Relaxed crystal structures

Mn2Co3Ge (Cmmm), relaxed in r2SCAN:
{"group": "Cmmm", "cell": {"a": 4.029, "b": 12.189, "c": 5.682}, "sites": [["Mn", "2a", 0, 0, 0], ["Mn", "2d", 0, 0, 0.5], ["Mn", "4i", 0, 0.3332, 0], ["Co", "4l", 0, 0.5, 0.2471], ["Co", "8n", 0, 0.1688, 0.2559], ["Ge", "4j", 0, 0.3414, 0.5]]}

Co2Au3Al3 (P4/mmm), relaxed in r2SCAN:
{"group": "P4/mmm", "cell": {"a": 2.932, "c": 13.102}, "sites": [["Al", "1a", 0, 0, 0], ["Co", "2h", 0.5, 0.5, 0.1081], ["Al", "2g", 0, 0, 0.208], ["Au", "2h", 0.5, 0.5, 0.3375], ["Au", "1b", 0, 0, 0.5]]}

CoTe (P-3m1), relaxed in r2SCAN:
{"group": "P-3m1", "cell": {"a": 3.911, "c": 7.476}, "sites": [["Co", "2d", "1/3", "2/3", 0.0883], ["Te", "2d", "1/3", "2/3", 0.7472]]}

Mn3FeCo4Sb2 (I4/mmm), relaxed in r2SCAN:
{"group": "I4/mmm", "cell": {"a": 4.082, "c": 17.598}, "sites": [["Mn", "2a", 0, 0, 0], ["Fe", "2b", 0, 0, 0.5], ["Co", "8g", 0, 0.5, 0.0797], ["Sb", "4e", 0, 0, 0.1719], ["Mn", "4e", 0, 0, 0.3332]]}

Mn3FeCo4Bi2 (I4/mmm), relaxed in r2SCAN:
{"group": "I4/mmm", "cell": {"a": 4.128, "c": 18.183}, "sites": [["Mn", "2a", 0, 0, 0], ["Fe", "2b", 0, 0, 0.5], ["Co", "8g", 0, 0.5, 0.0759], ["Bi", "4e", 0, 0, 0.1763], ["Mn", "4e", 0, 0, 0.3449]]}

Mn3FeCo4As2 (I4/mmm), relaxed in r2SCAN:
{"group": "I4/mmm", "cell": {"a": 3.941, "c": 17.063}, "sites": [["Mn", "2a", 0, 0, 0], ["Fe", "2b", 0, 0, 0.5], ["Co", "8g", 0, 0.5, 0.0852], ["As", "4e", 0, 0, 0.1666], ["Mn", "4e", 0, 0, 0.3168]]}

Mn3Co2Te (Cmcm), relaxed in r2SCAN:
{"group": "Cmcm", "cell": {"a": 4.201, "b": 20.486, "c": 4.198}, "sites": [["Mn", "4c", 0, 0.0363, 0.25], ["Mn", "4c", 0, 0.4631, 0.25], ["Co", "4c", 0, 0.8943, 0.25], ["Co", "4c", 0, 0.6054, 0.25], ["Mn", "4c", 0, 0.1745, 0.25], ["Te", "4c", 0, 0.3167, 0.25]]}

Mn2FeCo5Sn2 (I4/mmm), relaxed in r2SCAN:
{"group": "I4/mmm", "cell": {"a": 4.014, "c": 17.903}, "sites": [["Co", "2a", 0, 0, 0], ["Fe", "2b", 0, 0, 0.5], ["Co", "8g", 0, 0.5, 0.0759], ["Sn", "4e", 0, 0, 0.1772], ["Mn", "4e", 0, 0, 0.336]]}

Co2MnSb (Cmcm), relaxed in r2SCAN:
{"group": "Cmcm", "cell": {"a": 4.073, "b": 14.941, "c": 4.057}, "sites": [["Co", "4c", 0, 0.9546, 0.25], ["Co", "4c", 0, 0.5455, 0.25], ["Mn", "4c", 0, 0.1474, 0.25], ["Sb", "4c", 0, 0.3403, 0.25]]}

Mn3FeCo4Sb2 (R-3m), relaxed in r2SCAN:
{"group": "R-3m", "cell": {"a": 4.175, "c": 25.64}, "sites": [["Mn", "3a", 0, 0, 0], ["Co", "6c", 0, 0, 0.1017], ["Mn", "6c", 0, 0, 0.1979], ["Co", "6c", 0, 0, 0.3002], ["Sb", "6c", 0, 0, 0.4011], ["Fe", "3b", 0, 0, 0.5]]}
